Relaxed crystal structures

MgHgSi2P4 (I-4), relaxed in r2SCAN:
{"group": "I-4", "cell": {"a": 5.675, "c": 10.427}, "sites": [["Mg", "2a", 0, 0, 0], ["Hg", "2c", 0, 0.5, 0.25], ["Si", "2b", 0, 0, 0.5], ["Si", "2d", 0, 0.5, 0.75], ["P", "8g", 0.2064, 0.7467, 0.6231]]}

Li3MgBe2P3 (I4mm), relaxed in r2SCAN:
{"group": "I4mm", "cell": {"a": 3.728, "c": 18.271}, "sites": [["Be", "4b", 0, 0.5, 0], ["Li", "4b", 0, 0.5, 0.1583], ["Li", "2a", 0, 0, 0.3857], ["Mg", "2a", 0, 0, 0.7859], ["P", "2a", 0, 0, 0.9302], ["P", "2a", 0, 0, 0.5661], ["P", "2a", 0, 0, 0.2488]]}

CaMgBe4P4 (P-3m1), relaxed in r2SCAN:
{"group": "P-3m1", "cell": {"a": 3.693, "c": 12.806}, "sites": [["Mg", "1a", 0, 0, 0], ["Ca", "1b", 0, 0, 0.5], ["Be", "2d", "1/3", "2/3", 0.3029], ["Be", "2d", "1/3", "2/3", 0.8213], ["P", "2d", "1/3", "2/3", 0.1284], ["P", "2d", "1/3", "2/3", 0.6476]]}

CaMgBe4P4 (P-3m1), relaxed in r2SCANh:
{"group": "P-3m1", "cell": {"a": 3.691, "c": 12.796}, "sites": [["Mg", "1a", 0, 0, 0], ["Ca", "1b", 0, 0, 0.5], ["Be", "2d", "1/3", "2/3", 0.3028], ["Be", "2d", "1/3", "2/3", 0.8215], ["P", "2d", "1/3", "2/3", 0.1284], ["P", "2d", "1/3", "2/3", 0.6477]]}

Ca2MgP2 (Cmc21), relaxed in r2SCAN:
{"group": "Cmc2_1", "cell": {"a": 4.175, "b": 15.829, "c": 7.132}, "sites": [["Ca", "4a", 0, 0.2979, 0.49], ["Ca", "4a", 0, 0.4629, 0.1506], ["Mg", "4a", 0, 0.0971, 0.3047], ["P", "4a", 0, 0.06, -0.0542], ["P", "4a", 0, 0.3243, -0.1041]]}

CaMgBe4P4 (P2/m), relaxed in r2SCAN:
{"group": "P2/m", "cell": {"a": 6.386, "b": 3.695, "c": 6.43, "beta": 89.7}, "sites": [["Mg", "1a", 0, 0, 0], ["Ca", "1e", 0.5, 0.5, 0], ["P", "2m", 0.3283, 0, 0.2855], ["P", "2n", 0.8425, 0.5, 0.268], ["Be", "2m", 0.3298, 0, 0.632], ["Be", "2n", 0.8342, 0.5, 0.6159]]}

CaMgBe4P4 (I-4m2), relaxed in r2SCAN:
{"group": "I-4m2", "cell": {"a": 3.633, "c": 24.166}, "sites": [["Ca", "2a", 0, 0, 0], ["Mg", "2c", 0, 0.5, 0.25], ["Be", "4f", 0, 0.5, 0.125], ["Be", "4f", 0, 0.5, 0.8732], ["P", "4e", 0, 0, 0.5727], ["P", "4e", 0, 0, 0.1772]]}

MgBe2P2 (P-4m2), relaxed in r2SCAN:
{"group": "P-4m2", "cell": {"a": 3.679, "c": 5.967}, "sites": [["Mg", "1a", 0, 0, 0], ["Be", "1c", 0.5, 0.5, 0.5], ["Be", "1d", 0, 0, 0.5], ["P", "2g", 0, 0.5, 0.2933]]}
